Relaxed structures from a DFT study of the intrinsic stacking fault on (111) in a random fcc Cu0.25Au0.75 alloy

They can include metastable forms and reference structures, such as a clean host or a free molecule. Learned potentials proposed many of the starting structures, and made any amorphous part.

The alloy (54 Au and 18 Cu atoms), relaxed in r2SCAN:
72
Lattice="8.5184 -4.9181 0 0 9.8362 0 -1.4197 0.8197 13.956" pbc="T T T"
Cu 1.449 -0.817 1.074
Au 0.019 1.599 1.137
Au 4.185 4.126 1.143
Au 7.12 4.147 1.114
Au 4.296 -0.878 1.193
Au 7.196 -0.842 1.176
Au 2.826 1.563 1.154
Au 5.736 1.672 1.21
Cu 1.426 4.12 1.174
Au 2.837 6.622 1.221
Cu 5.662 6.551 1.165
Au 0.089 6.653 1.232
Au 1.373 2.489 3.448
Au 5.673 4.929 3.434
Au 0.06 9.654 3.43
Au 6.998 -2.467 3.478
Au 2.867 -0.218 3.529
Au 5.678 0.036 3.549
Au 4.253 2.43 3.536
Cu 7.103 2.47 3.522
Au 2.774 5.013 3.487
Cu 1.474 7.349 3.515
Cu 4.258 7.35 3.473
Au 0.006 5.073 3.551
Au 4.199 5.837 5.722
Au 0.171 8.035 5.746
Au 7.143 -4.112 5.817
Au 5.492 -1.524 5.844
Au 1.53 0.754 5.78
Cu 4.274 0.834 5.83
Au 5.682 3.233 5.804
Au 2.806 3.323 5.827
Cu 1.424 5.711 5.822
Cu 2.837 8.171 5.773
Au 7.084 0.87 5.905
Au -0.008 3.33 5.86
Au 2.774 6.579 7.992
Au 5.688 -3.194 8.11
Cu 4.254 -0.802 8.095
Au 3.012 1.558 8.064
Cu 5.682 1.646 8.105
Au 7.146 3.996 8.115
Au 4.261 4.137 8.139
Cu 0.019 6.546 8.097
Au 1.475 8.975 8.122
Au 7.095 -0.668 8.204
Au 0.1 1.622 8.215
Au 1.4 4.155 8.328
Au 5.588 0.01 10.382
Au 7.128 2.338 10.355
Au 4.209 2.535 10.41
Au 1.357 7.215 10.387
Au 4.163 7.384 10.381
Au 7.163 -2.413 10.468
Au 2.739 0.089 10.477
Cu 1.406 2.495 10.482
Cu 0.017 4.864 10.501
Cu 2.8 4.898 10.474
Au 5.685 4.971 10.462
Au -0.007 9.832 10.7
Au 2.787 3.242 12.692
Au 5.837 3.342 12.749
Au 5.629 -1.709 12.808
Au 4.23 0.843 12.791
Au 7.133 0.818 12.772
Au 0.012 3.173 12.752
Au 1.349 5.733 12.751
Au 4.22 5.74 12.763
Au 2.685 8.255 12.776
Cu 7.18 -4.127 12.867
Cu 1.341 0.783 12.871
Cu 0.004 8.281 12.884

The alloy (54 Au and 18 Cu atoms), relaxed in r2SCAN:
72
Lattice="8.5184 -4.9181 0 0 9.8362 0 0 -1.6394 13.9549" pbc="T T T"
Au 0.125 8.195 1.031
Au 1.406 0.78 1.086
Au 4.194 0.785 1.116
Cu 2.85 3.234 1.117
Cu 7.122 -4.13 1.151
Cu 2.829 -1.662 1.16
Au 5.611 -1.731 1.154
Au 7.145 0.774 1.182
Au 0.041 3.235 1.152
Au 5.753 3.295 1.161
Au 1.504 5.663 1.197
Au 4.28 5.627 1.269
Au 8.435 -4.889 3.449
Au 4.214 2.644 3.42
Au 7.109 -2.45 3.463
Au 2.812 -0.005 3.455
Au 5.696 -0.029 3.532
Au 7.119 2.453 3.505
Au 1.464 2.687 3.502
Cu 5.698 4.936 3.478
Cu 0.016 4.957 3.51
Cu 2.884 4.952 3.518
Au 1.452 7.303 3.462
Au 4.3 -2.606 3.6
Au 5.593 3.408 5.73
Au 1.576 5.604 5.75
Au 6.901 -3.952 5.828
Au 2.931 -1.662 5.834
Cu 5.686 -1.603 5.841
Au 7.096 0.778 5.829
Au 1.42 0.907 5.844
Au 4.23 0.901 5.819
Cu 2.848 3.287 5.795
Cu 4.242 5.74 5.809
Au 8.505 -1.584 5.861
Au 0.031 8.228 5.852
Au 4.183 4.131 8.018
Cu 5.658 -3.256 8.097
Au 4.427 -0.887 8.087
Cu 7.096 -0.813 8.077
Au 5.672 1.69 8.149
Cu 1.437 4.099 8.078
Au 7.08 4.218 8.121
Au 0.036 6.482 8.122
Au 2.879 6.526 8.137
Au 8.516 -3.109 8.186
Au 1.505 -0.813 8.232
Au 2.821 1.705 8.322
Au 0.019 4.787 10.313
Au 6.989 -2.461 10.361
Au 5.615 0.07 10.423
Au 2.767 4.767 10.41
Au 5.567 4.919 10.436
Au 4.143 -2.392 10.499
Cu 2.845 0.037 10.486
Au 0.057 0.053 10.465
Cu 1.455 2.398 10.489
Cu 4.219 2.432 10.497
Au 7.089 2.515 10.462
Au 1.395 7.377 10.708
Au 1.482 0.706 12.726
Au 4.233 0.789 12.744
Au 7.225 0.836 12.717
Au 0.045 3.253 12.69
Au 7.117 -4.19 12.817
Cu 2.774 -1.686 12.848
Au 5.655 -1.664 12.775
Au 2.833 3.232 12.751
Au 5.703 3.276 12.803
Cu 8.514 3.279 12.823
Cu 1.415 5.703 12.795
Au 4.042 5.791 12.851

The alloy (54 Au and 18 Cu atoms), relaxed in r2SCAN:
72
Lattice="8.5184 -4.9181 0 0 9.8362 0 1.4197 0.8197 13.9593" pbc="T T T"
Au 8.547 3.353 1.036
Au 1.434 0.794 1.061
Au 4.217 0.761 1.116
Au 0.126 3.301 1.093
Cu 2.863 3.289 1.131
Au 5.593 3.294 1.145
Cu 7.128 5.739 1.111
Cu 2.828 8.229 1.137
Au 5.776 -1.718 1.195
Au 7.156 0.854 1.186
Au 4.274 5.802 1.249
Au 1.498 5.888 1.187
Au 8.477 -3.245 3.4
Au 4.268 -1 3.436
Au 2.867 1.673 3.427
Au 1.45 4.194 3.424
Au 7.111 4.175 3.36
Au 1.454 8.843 3.417
Cu 8.547 1.624 3.478
Au 5.786 1.682 3.537
Cu 2.85 6.548 3.503
Cu 5.677 6.58 3.476
Au 7.091 -0.778 3.588
Au 4.261 4.276 3.565
Au 8.42 3.172 5.748
Au 6.933 5.83 5.693
Cu 5.658 -1.643 5.794
Au 4.338 0.733 5.783
Au 1.385 0.777 5.782
Cu 7.091 0.81 5.826
Cu 4.222 5.716 5.841
Au 1.391 5.761 5.785
Au 2.965 8.035 5.805
Au 8.347 -1.532 5.932
Au 2.788 3.291 5.873
Au 5.601 3.312 5.878
Au 5.617 6.568 8.036
Au 8.522 -3.221 8.137
Au 4.299 -0.872 8.138
Au 5.845 1.528 8.087
Cu 8.513 1.639 8.057
Au 7.1 4.119 8.143
Cu 2.858 6.541 8.095
Au 1.435 8.917 8.091
Cu 7.076 -0.83 8.155
Au 2.926 1.61 8.22
Au 1.414 4.284 8.194
Au 4.232 4.148 8.348
Au 1.439 7.257 10.309
Au 7.001 -2.47 10.443
Au 8.428 0.001 10.385
Au 7.032 2.515 10.421
Au 4.194 7.22 10.431
Au 5.576 0.046 10.509
Au 1.489 2.503 10.458
Cu 4.271 2.47 10.479
Cu 2.873 4.869 10.504
Cu 5.64 4.889 10.507
Au 8.514 4.959 10.469
Au 2.824 -0.008 10.699
Au 2.917 3.189 12.703
Au 5.655 3.254 12.735
Au 8.634 3.313 12.723
Au 1.487 5.762 12.703
Au 8.559 -1.711 12.811
Cu 1.433 0.841 12.807
Cu 4.205 0.789 12.836
Au 7.093 0.805 12.792
Au 4.267 5.711 12.79
Au 7.131 5.755 12.817
Cu 2.844 8.227 12.834
Au 5.492 -1.558 12.872

The alloy (54 Au and 18 Cu atoms), relaxed in r2SCAN:
72
Lattice="8.5184 -4.9181 0 0 9.8362 0 -1.4197 0.8197 13.9539" pbc="T T T"
Au 1.417 0.788 1.049
Au 0.026 8.259 1.037
Cu 2.842 -1.626 1.143
Au 4.209 0.736 1.133
Au 0.14 3.298 1.12
Cu 2.863 3.297 1.143
Au 5.622 3.288 1.143
Cu 7.112 5.715 1.137
Au 5.757 -1.73 1.224
Au 7.156 0.85 1.175
Au 4.278 5.787 1.247
Au 1.501 5.871 1.194
Au -0.087 1.628 3.393
Au 2.812 1.646 3.405
Au 7.107 4.094 3.427
Au 1.479 8.874 3.368
Au 4.306 -1.021 3.526
Au 7.141 -0.762 3.512
Au 5.708 1.607 3.517
Au 1.466 4.248 3.493
Au 4.223 4.167 3.494
Cu 2.915 6.543 3.473
Cu 5.679 6.516 3.481
Cu 0.016 6.58 3.453
Au 1.543 7.254 5.643
Au 6.962 -2.373 5.747
Au 3.002 -0.13 5.837
Au 0.026 -0.001 5.767
Cu 5.675 0.015 5.843
Au 4.297 2.421 5.824
Au 1.463 2.487 5.799
Cu 2.866 4.913 5.78
Au 5.585 5.015 5.763
Cu 4.251 7.331 5.768
Au 7.135 2.368 5.865
Au 0.068 4.92 5.869
Au 2.83 6.565 8.028
Au 5.645 -3.133 8.096
Cu 4.265 -0.8 8.104
Au 7.006 -0.572 8.1
Cu 5.627 1.679 8.092
Au 7.079 4.046 8.131
Au 4.205 4.12 8.107
Cu 0.013 6.57 8.124
Au 1.401 8.947 8.145
Au 2.9 1.551 8.16
Au 0.029 1.65 8.178
Au 1.363 4.159 8.361
Au 7.105 2.349 10.327
Au 7.151 -2.386 10.435
Au 5.575 0.006 10.376
Au 4.187 2.534 10.43
Au 1.345 7.22 10.436
Au 2.716 0.047 10.532
Cu 1.415 2.479 10.476
Cu 0.007 4.879 10.503
Cu 2.79 4.892 10.516
Au 5.645 4.987 10.455
Au 4.151 7.383 10.452
Au -0.04 9.847 10.696
Au 7.156 0.836 12.705
Au 0.061 3.187 12.696
Au 5.79 3.319 12.715
Cu 7.096 -4.077 12.799
Au 5.713 -1.714 12.83
Cu 1.356 0.785 12.839
Au 4.25 0.8 12.8
Au 2.799 3.244 12.753
Au 1.421 5.705 12.787
Au 4.284 5.752 12.814
Cu 0.003 8.23 12.832
Au 2.653 8.272 12.876

The alloy (54 Au and 18 Cu atoms), relaxed in r2SCAN:
72
Lattice="8.5184 -4.9181 0 0 9.8362 0 0 -1.6394 13.9453" pbc="T T T"
Au 1.405 0.787 1.034
Au 4.202 0.747 1.123
Cu 2.865 3.301 1.108
Au 5.603 3.278 1.136
Au 0.03 8.253 1.07
Cu 7.11 -4.124 1.161
Au 5.76 -1.723 1.237
Cu 2.83 -1.611 1.155
Au 7.166 0.843 1.219
Au 0.152 3.301 1.151
Au 4.272 5.799 1.245
Au 1.508 5.868 1.194
Au 8.398 -3.301 3.42
Au 1.452 -0.988 3.4
Au 2.768 1.662 3.368
Au 7.077 4.086 3.419
Cu 5.665 -3.321 3.488
Au 4.28 -1.041 3.514
Au 5.654 1.589 3.51
Cu 8.516 1.652 3.505
Au 4.185 4.177 3.471
Au 1.427 4.27 3.518
Cu 2.883 6.536 3.501
Au 7.105 -0.786 3.555
Au 2.917 -0.084 5.741
Au 5.581 4.983 5.73
Au 1.566 7.214 5.728
Cu 4.226 -2.499 5.771
Au 6.874 -2.376 5.826
Au 0.007 -0.042 5.789
Cu 5.661 -0.013 5.83
Au 7.068 2.385 5.796
Au 1.381 2.476 5.761
Au 4.206 2.469 5.782
Cu 2.828 4.887 5.799
Au 8.5 0.03 5.894
Au 4.161 5.776 8.009
Au 7.036 -4.094 8.106
Au 2.851 -1.669 8.142
Cu 5.648 -1.642 8.103
Au 8.446 -1.595 8.147
Au 4.355 0.731 8.064
Cu 7.072 0.76 8.076
Cu 1.435 5.681 8.074
Au 0.031 7.975 8.109
Au 1.45 0.806 8.168
Au 5.651 3.219 8.174
Au 2.788 3.289 8.187
Au 0.053 5 10.348
Au 0.05 0.055 10.445
Cu 2.875 0.116 10.406
Au 5.679 0.077 10.351
Au 7.118 -2.43 10.453
Au 4.236 -2.334 10.488
Cu 1.494 2.437 10.457
Cu 4.192 2.443 10.45
Au 7.084 2.518 10.475
Au 2.8 4.915 10.465
Au 5.6 4.932 10.504
Au 1.462 7.48 10.675
Au 1.516 0.752 12.679
Au 4.256 0.791 12.679
Au 0.107 3.332 12.72
Au 2.877 3.263 12.744
Cu 2.82 -1.638 12.832
Au 5.704 -1.644 12.815
Au 7.208 0.86 12.751
Au 5.726 3.308 12.833
Cu 1.432 5.821 12.829
Cu 0.018 8.21 12.798
Au 7.176 -4.166 12.867
Au 4.088 5.85 12.885

The alloy (54 Au and 18 Cu atoms), relaxed in r2SCAN:
72
Lattice="8.5184 -4.9181 0 0 9.8362 0 1.4197 0.8197 13.9498" pbc="T T T"
Au 1.408 0.822 0.985
Au 8.536 3.364 1.04
Au 0.154 3.304 1.135
Cu 2.803 8.232 1.134
Au 5.77 -1.723 1.232
Au 4.188 0.726 1.152
Au 7.145 0.848 1.217
Cu 2.85 3.326 1.183
Au 5.597 3.293 1.172
Cu 7.114 5.734 1.151
Au 1.482 5.887 1.225
Au 4.266 5.804 1.273
Au 8.415 -3.274 3.409
Au 2.764 1.669 3.394
Au 7.092 4.11 3.407
Au 1.46 8.867 3.376
Au 4.284 -1.032 3.503
Au 5.652 1.603 3.526
Cu 8.522 1.666 3.496
Au 4.191 4.188 3.517
Au 1.431 4.269 3.531
Cu 2.892 6.546 3.498
Cu 5.681 6.533 3.494
Au 7.106 -0.767 3.558
Au 2.954 -0.058 5.741
Au 5.629 5.008 5.734
Au 1.592 7.231 5.701
Au 6.921 -2.349 5.836
Cu 5.692 0.002 5.836
Au 7.093 2.41 5.777
Au 1.41 2.519 5.809
Au 4.225 2.488 5.829
Cu 2.85 4.908 5.83
Au 8.557 4.915 5.76
Cu 4.265 7.345 5.754
Au 8.517 0.059 5.896
Au 8.572 3.172 8.05
Au 4.23 5.756 8.009
Cu 5.697 -1.637 8.104
Au 4.435 0.714 8.084
Au 1.507 0.821 8.13
Cu 7.094 0.814 8.085
Au 5.691 3.269 8.15
Cu 1.458 5.732 8.073
Au 7.125 5.808 8.112
Au 2.925 8.153 8.071
Au 8.504 -1.491 8.189
Au 2.822 3.344 8.277
Au 8.505 1.525 10.299
Au 7.016 -0.817 10.4
Cu 2.84 1.604 10.402
Cu 1.43 4.094 10.426
Cu 4.237 4.092 10.437
Au 7.074 4.103 10.448
Au 2.812 6.396 10.375
Au 5.647 6.536 10.421
Au 8.675 -3.203 10.493
Au 4.188 -0.808 10.538
Au 5.509 1.692 10.503
Au 1.45 9.03 10.512
Au 2.823 3.145 12.518
Cu 1.484 0.781 12.717
Au 1.424 5.743 12.729
Au 8.553 -1.679 12.833
Cu 4.146 0.766 12.765
Au 7.032 0.804 12.783
Au 5.586 3.272 12.829
Au 8.562 3.288 12.761
Au 4.221 5.726 12.819
Au 7.165 5.773 12.841
Cu 2.813 8.255 12.823
Au 5.496 -1.571 12.904

The alloy (54 Au and 18 Cu atoms), relaxed in r2SCAN:
72
Lattice="8.5204 -4.9193 0 0 9.8385 0 -1.4201 0.8199 13.9639" pbc="T T T"
Au 5.629 1.652 1.141
Au 1.464 4.107 1.146
Au 7.073 4.149 1.121
Au 4.276 4.196 1.062
Au 2.901 6.637 1.104
Cu 5.654 -3.262 1.162
Au 7.037 -0.926 1.229
Cu 1.434 -0.791 1.189
Au 4.112 -0.712 1.222
Au 0.012 1.598 1.225
Cu 2.797 1.65 1.189
Au 0.062 6.644 1.233
Au 4.214 2.423 3.442
Au 5.741 5.028 3.427
Cu 7.121 -2.457 3.485
Au 4.26 -2.4 3.464
Cu 2.861 -0.026 3.507
Au 1.426 2.383 3.482
Au 2.813 4.992 3.539
Cu 1.472 7.358 3.487
Au 0.207 9.683 3.481
Au 5.709 0.001 3.562
Au 7.188 2.456 3.584
Au 0.025 4.953 3.566
Au 7.155 -4.107 5.736
Au 5.679 -1.637 5.829
Cu 7.15 0.847 5.827
Au 5.764 3.232 5.807
Au -0.006 3.343 5.789
Cu 1.377 5.758 5.785
Cu 0.016 8.149 5.786
Au 2.673 8.108 5.772
Au 1.451 0.726 5.882
Au 4.244 0.755 5.876
Au 2.833 3.257 5.858
Au 4.216 5.738 5.858
Au 0.069 6.638 7.976
Cu 1.456 -0.821 8.094
Cu 4.232 -0.793 8.097
Au 7.11 -0.773 8.097
Au 0.095 1.602 8.143
Cu 2.869 1.58 8.114
Au 5.682 1.609 8.14
Au 7.162 4.078 8.133
Au 5.658 -3.203 8.203
Au 4.241 4.092 8.183
Au 1.47 4.17 8.153
Au 2.877 6.709 8.237
Au 2.856 -0.094 10.264
Au 5.653 -0.071 10.422
Au 4.279 2.436 10.427
Cu 7.105 2.441 10.432
Au 1.484 2.466 10.416
Au -0.004 9.723 10.428
Au 7.103 -2.461 10.497
Au 0.043 5.004 10.479
Cu 2.838 4.973 10.496
Au 5.531 4.993 10.531
Cu 4.23 7.36 10.533
Au 1.547 7.311 10.578
Au 5.67 3.264 12.746
Au 2.819 3.435 12.721
Cu 4.075 5.807 12.723
Au 5.437 -1.791 12.827
Au 4.167 0.726 12.767
Au 1.383 0.812 12.837
Au 7.072 0.804 12.768
Au 0.013 3.308 12.835
Au 7.073 5.721 12.823
Cu 1.442 5.77 12.782
Au 0.034 8.14 12.774
Cu 2.8 8.135 12.808

The alloy (54 Au and 18 Cu atoms), relaxed in r2SCAN:
72
Lattice="8.5204 -4.9193 0 0 9.8385 0 0 -1.6398 13.9505" pbc="T T T"
Au 4.238 5.797 1.01
Au 8.393 -1.69 1.108
Au 5.722 3.374 1.057
Cu 7.058 -4.079 1.182
Cu 2.804 -1.642 1.174
Au 5.455 -1.593 1.185
Au 1.399 0.826 1.235
Cu 4.228 0.848 1.152
Au 7.025 0.847 1.154
Au 2.869 3.267 1.152
Au 1.441 5.706 1.166
Au 0.046 8.26 1.261
Au 2.885 -0.082 3.4
Au 5.625 5.007 3.405
Cu 4.29 -2.49 3.492
Au 7.124 -2.507 3.471
Cu 0.02 0.027 3.498
Au 5.679 -0.013 3.503
Au 4.244 2.507 3.496
Au 7.144 2.547 3.527
Cu 2.868 4.897 3.486
Au 1.62 7.281 3.509
Au 1.451 2.509 3.577
Au 0.103 4.912 3.576
Au 7.103 -4.104 5.788
Au 1.431 0.864 5.778
Cu 0.049 3.29 5.813
Cu 2.8 3.296 5.782
Cu 1.439 5.691 5.794
Au 4.091 5.658 5.758
Au 0.06 8.192 5.802
Au 2.884 -1.715 5.888
Au 5.683 -1.718 5.863
Au 4.264 0.795 5.87
Au 7.209 0.763 5.851
Au 5.611 3.283 5.86
Au 1.481 4.168 7.966
Cu 5.639 -3.255 8.094
Cu 4.296 -0.887 8.125
Au 7.097 -0.864 8.141
Au 0.007 1.672 8.075
Au 2.895 1.694 8.145
Cu 2.877 6.558 8.104
Au 1.533 -0.873 8.176
Au 5.667 1.643 8.198
Au 7.065 4.189 8.196
Au 4.279 4.25 8.223
Au 0.075 6.533 8.185
Au 4.27 -2.553 10.286
Au 7.067 -2.536 10.413
Au 2.912 -0.002 10.44
Au 5.707 -0.023 10.422
Au 1.474 2.532 10.442
Cu 0.024 4.892 10.427
Au 8.518 -4.93 10.497
Cu 4.259 2.523 10.483
Au 6.957 2.547 10.536
Cu 5.632 4.905 10.505
Au 1.405 7.272 10.506
Au 2.946 4.856 10.571
Au 7.155 0.812 12.711
Au 4.278 0.97 12.711
Au 0.018 3.285 12.711
Cu 5.514 3.344 12.693
Au 6.849 -4.22 12.787
Au 5.604 -1.666 12.776
Au 1.434 0.853 12.777
Cu 2.881 3.288 12.756
Au 1.523 5.69 12.84
Cu 4.21 5.721 12.773
Au 2.866 -1.687 12.895
Au 8.405 3.309 12.889

The alloy (54 Au and 18 Cu atoms), relaxed in r2SCAN:
72
Lattice="8.5204 -4.9193 0 0 9.8385 0 1.4201 0.8199 13.9584" pbc="T T T"
Au 4.289 5.822 0.947
Au 7.058 0.829 1.119
Cu 4.221 0.867 1.144
Au 2.893 3.267 1.108
Au 5.736 3.394 1.061
Au 8.406 -1.742 1.191
Au 5.432 -1.507 1.163
Au 1.38 0.788 1.237
Au 8.576 3.262 1.162
Au 1.514 5.745 1.193
Cu 7.05 5.782 1.174
Cu 2.822 8.192 1.18
Au 2.873 1.575 3.438
Au 5.664 1.628 3.42
Au 7.223 4.248 3.406
Au 5.585 6.626 3.419
Cu 8.517 -3.239 3.482
Au 7.055 -0.852 3.508
Cu 4.286 -0.823 3.493
Au 1.43 4.079 3.497
Au 4.272 4.189 3.479
Au 1.672 8.869 3.492
Au 8.589 1.602 3.556
Cu 2.879 6.522 3.552
Cu 4.174 5.763 5.732
Cu 2.831 8.077 5.745
Au 8.476 -1.626 5.827
Au 4.199 0.724 5.841
Au 1.376 0.815 5.759
Au 8.639 3.204 5.827
Au 5.686 3.254 5.829
Au 2.855 3.387 5.826
Au 7.012 5.746 5.775
Cu 1.51 5.764 5.768
Au 5.471 -1.713 5.867
Au 7.049 0.765 5.937
Au 2.921 6.618 7.971
Cu 4.295 -0.811 8.134
Cu 7.068 -0.806 8.139
Cu 5.694 1.59 8.141
Au 1.426 4.136 8.105
Au 8.5 -3.204 8.195
Au 2.954 1.584 8.179
Au 8.537 1.604 8.151
Au 4.328 4.138 8.164
Au 7.101 4.103 8.153
Au 5.725 6.675 8.246
Au 1.511 8.993 8.159
Au 5.691 -0.088 10.304
Au 8.495 -0.062 10.431
Au 7.115 2.454 10.405
Cu 1.455 7.342 10.416
Cu 7.071 -2.461 10.524
Au 2.818 -0.116 10.507
Au 4.319 2.448 10.468
Au 1.413 2.453 10.509
Au 2.901 4.99 10.475
Cu 5.689 4.975 10.477
Au 8.383 5.002 10.518
Au 4.376 7.312 10.565
Cu 5.653 -1.642 12.744
Au 8.582 3.264 12.688
Au 5.71 3.439 12.712
Cu 6.967 5.808 12.679
Au 8.293 -1.738 12.827
Au 7.021 0.813 12.761
Au 2.839 3.301 12.81
Au 1.443 5.726 12.76
Cu 4.317 5.743 12.763
Au 2.961 8.123 12.827
Au 9.823 -4.069 12.882
Au 4.281 0.766 12.914

The alloy (54 Au and 18 Cu atoms), relaxed in r2SCAN:
72
Lattice="8.5204 -4.9193 0 0 9.8385 0 -1.4201 0.8199 13.9396" pbc="T T T"
Au 4.286 5.813 0.938
Au 5.458 -1.517 1.128
Au 7.078 0.826 1.14
Au 2.896 3.248 1.136
Au 5.742 3.391 1.064
Cu 7.072 -4.074 1.16
Cu 4.215 0.844 1.172
Au -0.094 3.158 1.217
Au 1.505 5.718 1.214
Au 0.08 8.171 1.189
Cu 2.835 8.198 1.225
Au 1.41 0.767 1.263
Au 5.667 -3.221 3.345
Cu 4.286 -0.831 3.42
Au 5.628 1.625 3.394
Au 7.184 4.216 3.405
Cu 2.888 6.523 3.389
Au 7.114 -0.815 3.506
Au 2.842 1.535 3.496
Cu 0.023 1.627 3.483
Au 4.226 4.185 3.474
Au 1.441 4.088 3.561
Au 0.113 6.539 3.599
Au 1.652 8.862 3.573
Au 4.061 7.31 5.613
Au 7.13 -2.485 5.74
Au 5.599 -0.076 5.765
Au 7.119 2.375 5.785
Au 1.4 2.489 5.817
Au 4.188 2.48 5.825
Cu 0.053 4.936 5.814
Au 5.634 4.933 5.791
Cu 2.752 4.964 5.767
Cu 1.393 7.293 5.835
Au 0.028 9.746 5.804
Au 2.795 -0.073 6.088
Au 5.634 -3.161 8.146
Au 7.137 -0.801 8.056
Au 5.603 1.599 8.136
Au 1.448 4.172 8.068
Au 4.182 4.165 8.117
Au 0.039 6.639 8.12
Au 2.849 6.754 8.101
Cu 4.278 -0.785 8.179
Au 0.124 1.543 8.167
Cu 2.854 1.634 8.168
Au 7.067 4.079 8.225
Cu 1.4 9.016 8.205
Au 2.86 -0.066 10.324
Au 5.683 -0.04 10.428
Au 1.481 2.476 10.434
Au 4.28 2.492 10.405
Au 7.097 -2.462 10.485
Cu 4.246 -2.437 10.462
Cu 7.124 2.42 10.456
Au 0.078 4.976 10.491
Cu 2.845 4.969 10.452
Au 5.521 5.037 10.517
Au 1.584 7.301 10.55
Au -0.016 9.717 10.519
Au 4.201 0.834 12.75
Au 5.759 3.277 12.69
Au 2.871 3.439 12.706
Cu 4.127 5.819 12.659
Cu 2.835 8.195 12.721
Au 5.474 -1.74 12.797
Au 7.139 0.804 12.77
Au 0.01 3.284 12.811
Cu 1.48 5.734 12.755
Au 0.151 8.112 12.831
Au 1.46 0.758 12.907
Au 7.007 5.766 12.878

The alloy (54 Au and 18 Cu atoms), relaxed in r2SCAN:
72
Lattice="8.5204 -4.9193 0 0 9.8385 0 0 -1.6398 13.9528" pbc="T T T"
Au 4.297 5.819 0.944
Au 2.88 3.26 1.121
Au 5.719 3.378 1.052
Cu 7.058 -4.073 1.152
Au 8.399 -1.747 1.222
Cu 2.827 -1.647 1.187
Au 5.441 -1.503 1.187
Au 7.059 0.833 1.168
Cu 4.198 0.852 1.199
Au 1.514 5.75 1.194
Au 0.057 8.182 1.157
Au 1.387 0.788 1.253
Au 5.649 -3.218 3.381
Au 5.624 1.614 3.434
Au 7.157 4.211 3.376
Cu 2.892 6.531 3.432
Cu 8.51 -3.262 3.48
Au 1.633 -0.982 3.494
Cu 4.276 -0.833 3.506
Au 2.831 1.56 3.486
Au 1.434 4.109 3.525
Au 4.219 4.181 3.464
Au 7.102 -0.822 3.556
Au 0.095 6.538 3.568
Au 4.099 -2.546 5.72
Au 0.041 0.008 5.69
Cu 2.8 4.935 5.723
Au 7.082 -2.454 5.82
Au 4.245 2.443 5.831
Au 7.177 2.415 5.782
Au 1.392 2.556 5.791
Cu 0.033 4.933 5.798
Au 5.643 4.898 5.777
Cu 1.443 7.312 5.757
Au 2.864 -0.099 5.894
Au 5.66 -0.059 5.885
Au 1.49 5.751 7.924
Cu 2.919 -1.639 8.121
Cu 5.614 -1.615 8.113
Cu 4.273 0.737 8.109
Au 1.478 0.813 8.116
Au 7.134 0.799 8.13
Au 4.267 5.816 8.11
Au 0.144 8.196 8.057
Au 7.06 -4.081 8.158
Au 8.501 -1.589 8.163
Au 2.901 3.246 8.169
Au 5.668 3.234 8.207
Au 5.657 0.045 10.326
Au 4.262 -2.485 10.434
Au 2.866 -0.004 10.371
Au 1.384 7.249 10.426
Au 8.478 -4.908 10.49
Au 7.083 -2.412 10.461
Au 1.487 2.531 10.538
Cu 4.28 2.48 10.461
Au 6.985 2.546 10.531
Cu 0.011 4.908 10.452
Cu 5.684 4.928 10.489
Au 3.033 4.831 10.575
Au 7.144 0.8 12.691
Au 4.268 0.973 12.693
Cu 5.54 3.351 12.664
Au 6.87 -4.195 12.823
Au 5.607 -1.615 12.807
Au 1.418 0.821 12.815
Au 0.023 3.265 12.815
Cu 2.898 3.288 12.779
Au 1.534 5.677 12.798
Cu 4.235 5.753 12.767
Au 2.858 -1.682 12.922
Au 8.422 3.306 12.869

The alloy (54 Au and 18 Cu atoms), relaxed in r2SCAN:
72
Lattice="8.5204 -4.9193 0 0 9.8385 0 1.4201 0.8199 13.9609" pbc="T T T"
Au 4.287 5.834 0.935
Au 2.844 3.277 1.129
Au 5.703 3.383 1.093
Au 8.417 -1.732 1.219
Au 5.414 -1.474 1.168
Au 1.389 0.797 1.234
Au 7.049 0.837 1.16
Cu 4.202 0.882 1.198
Au 8.562 3.273 1.162
Cu 7.093 5.738 1.183
Au 1.496 5.756 1.201
Cu 2.81 8.199 1.198
Au 5.623 1.617 3.442
Au 7.157 4.216 3.416
Cu 2.884 6.545 3.431
Au 5.643 6.629 3.364
Cu 8.512 -3.265 3.475
Cu 4.265 -0.83 3.495
Au 7.095 -0.815 3.54
Au 2.828 1.566 3.473
Au 1.425 4.123 3.541
Au 4.213 4.198 3.476
Au 1.618 8.87 3.498
Au 8.605 1.63 3.576
Cu 2.787 4.94 5.74
Au 8.568 4.913 5.735
Au 4.09 7.293 5.718
Au 7.077 -2.46 5.782
Cu 8.559 0.027 5.804
Au 4.237 2.448 5.824
Au 7.18 2.411 5.803
Au 1.399 2.527 5.776
Au 5.626 4.919 5.798
Cu 1.434 7.327 5.771
Au 2.869 -0.088 5.886
Au 5.66 -0.054 5.874
Au 1.489 5.804 7.94
Cu 5.647 -1.615 8.072
Au 8.502 -1.596 8.071
Au 1.518 0.79 8.146
Cu 4.28 0.758 8.118
Au 7.095 0.787 8.147
Au 2.886 3.327 8.135
Au 5.654 3.265 8.144
Au 8.602 3.253 8.116
Cu 2.89 8.189 8.077
Au 7.077 5.824 8.158
Au 4.303 5.874 8.175
Au 4.301 -0.911 10.267
Au 7.055 -0.903 10.449
Au 5.69 1.643 10.435
Cu 8.522 1.632 10.417
Au 1.389 4.168 10.418
Au 1.468 8.895 10.42
Au 8.494 -3.308 10.519
Au 2.903 1.648 10.454
Cu 4.271 4.115 10.464
Au 7.011 4.16 10.453
Au 2.965 6.459 10.505
Cu 5.675 6.527 10.537
Cu 5.663 -1.724 12.665
Au 7.086 0.811 12.744
Au 8.51 3.293 12.707
Au 2.835 3.35 12.735
Cu 4.354 5.768 12.722
Cu 6.996 5.752 12.711
Au 1.382 0.828 12.845
Au 5.635 3.391 12.765
Au 1.418 5.753 12.787
Au 3.028 8.146 12.83
Au 8.318 -1.771 12.934
Au 4.327 0.767 12.939
